Relaxed structures: Al(001) on MgF2(100) (rutile structure)

The metal film is strained to fit the substrate, and the learned potential PET-MAD placed it. DFT then relaxed the substrate's upper half and the film's two nearest planes, with the rest of the film rigid.

The substrate's slab alone (48 F and 24 Mg atoms), relaxed in r2SCAN+rVV10:
72
Lattice="0 9.1146 0 -9.2085 0 0 0 0 28.9958" pbc="T T F"
F -7.582 3.035 5.5
F -2.977 3.035 5.5
F -7.582 6.073 5.5
F -2.977 6.073 5.5
F -7.582 9.112 5.5
F -2.977 9.112 5.5
Mg -6.971 1.516 6.459
Mg -2.367 1.516 6.459
Mg -6.971 4.554 6.459
Mg -2.367 4.554 6.459
Mg -6.971 7.593 6.459
Mg -2.367 7.593 6.459
F -5.902 3.036 7.314
F -1.298 3.036 7.314
F -5.902 6.074 7.314
F -1.298 6.074 7.314
F -5.902 9.113 7.314
F -1.298 9.113 7.314
F -8.266 1.518 7.907
F -3.661 1.518 7.907
F -8.266 4.556 7.907
F -3.661 4.556 7.907
F -8.266 7.594 7.907
F -3.661 7.594 7.907
Mg -9.207 -0.001 8.783
Mg -4.603 -0.001 8.783
Mg -9.207 3.037 8.783
Mg -4.603 3.037 8.783
Mg -9.207 6.076 8.783
Mg -4.603 6.076 8.783
F -5.513 1.519 9.692
F -0.908 1.519 9.692
F -5.513 4.557 9.692
F -0.908 4.557 9.692
F -5.513 7.596 9.692
F -0.908 7.596 9.692
F -7.815 0 10.178
F -3.211 0 10.178
F -7.815 3.038 10.178
F -3.211 3.038 10.178
F -7.815 6.076 10.178
F -3.211 6.076 10.178
Mg -6.905 1.518 11.086
Mg -2.301 1.518 11.086
Mg -6.905 4.556 11.086
Mg -2.301 4.556 11.086
Mg -6.905 7.595 11.086
Mg -2.301 7.595 11.086
F -5.964 3.037 11.963
F -1.36 3.037 11.963
F -5.964 6.075 11.963
F -1.36 6.075 11.963
F -5.964 9.113 11.963
F -1.36 9.113 11.963
F -8.205 1.517 12.555
F -3.601 1.517 12.555
F -8.205 4.555 12.555
F -3.601 4.555 12.555
F -8.205 7.593 12.555
F -3.601 7.593 12.555
Mg -4.669 3.034 13.409
Mg -0.064 3.034 13.409
Mg -4.669 6.073 13.409
Mg -0.064 6.073 13.409
Mg -4.669 9.111 13.409
Mg -0.064 9.111 13.409
F -5.275 1.515 14.371
F -0.671 1.515 14.371
F -5.275 4.553 14.371
F -0.671 4.553 14.371
F -5.275 7.591 14.371
F -0.671 7.591 14.371

The strained film alone (40 Al atoms), relaxed in r2SCAN+rVV10:
40
Lattice="0 9.1146 0 -9.2085 0 0 0 0 28.9958" pbc="T T F"
Al -1.666 0.885 16.691
Al -8.112 1.797 16.691
Al -5.349 2.708 16.691
Al -2.587 3.62 16.691
Al -9.033 4.531 16.691
Al -6.27 5.442 16.691
Al -3.508 6.354 16.691
Al -0.745 7.265 16.691
Al -7.191 8.177 16.691
Al -4.428 9.088 16.691
Al -6.27 0.885 18.682
Al -3.508 1.797 18.682
Al -0.745 2.708 18.682
Al -7.191 3.62 18.682
Al -4.428 4.531 18.682
Al -1.666 5.443 18.682
Al -8.112 6.354 18.682
Al -5.349 7.266 18.682
Al -2.587 8.177 18.682
Al -9.033 9.088 18.682
Al -1.665 0.886 20.636
Al -8.111 1.797 20.636
Al -5.349 2.709 20.636
Al -2.586 3.62 20.636
Al -9.032 4.532 20.636
Al -6.269 5.443 20.636
Al -3.507 6.355 20.636
Al -0.744 7.266 20.636
Al -7.19 8.178 20.636
Al -4.428 9.089 20.636
Al -6.269 0.886 22.631
Al -3.507 1.798 22.631
Al -0.744 2.709 22.631
Al -7.19 3.62 22.631
Al -4.428 4.532 22.631
Al -1.665 5.443 22.631
Al -8.111 6.355 22.631
Al -5.349 7.266 22.631
Al -2.586 8.178 22.631
Al -9.032 9.089 22.631
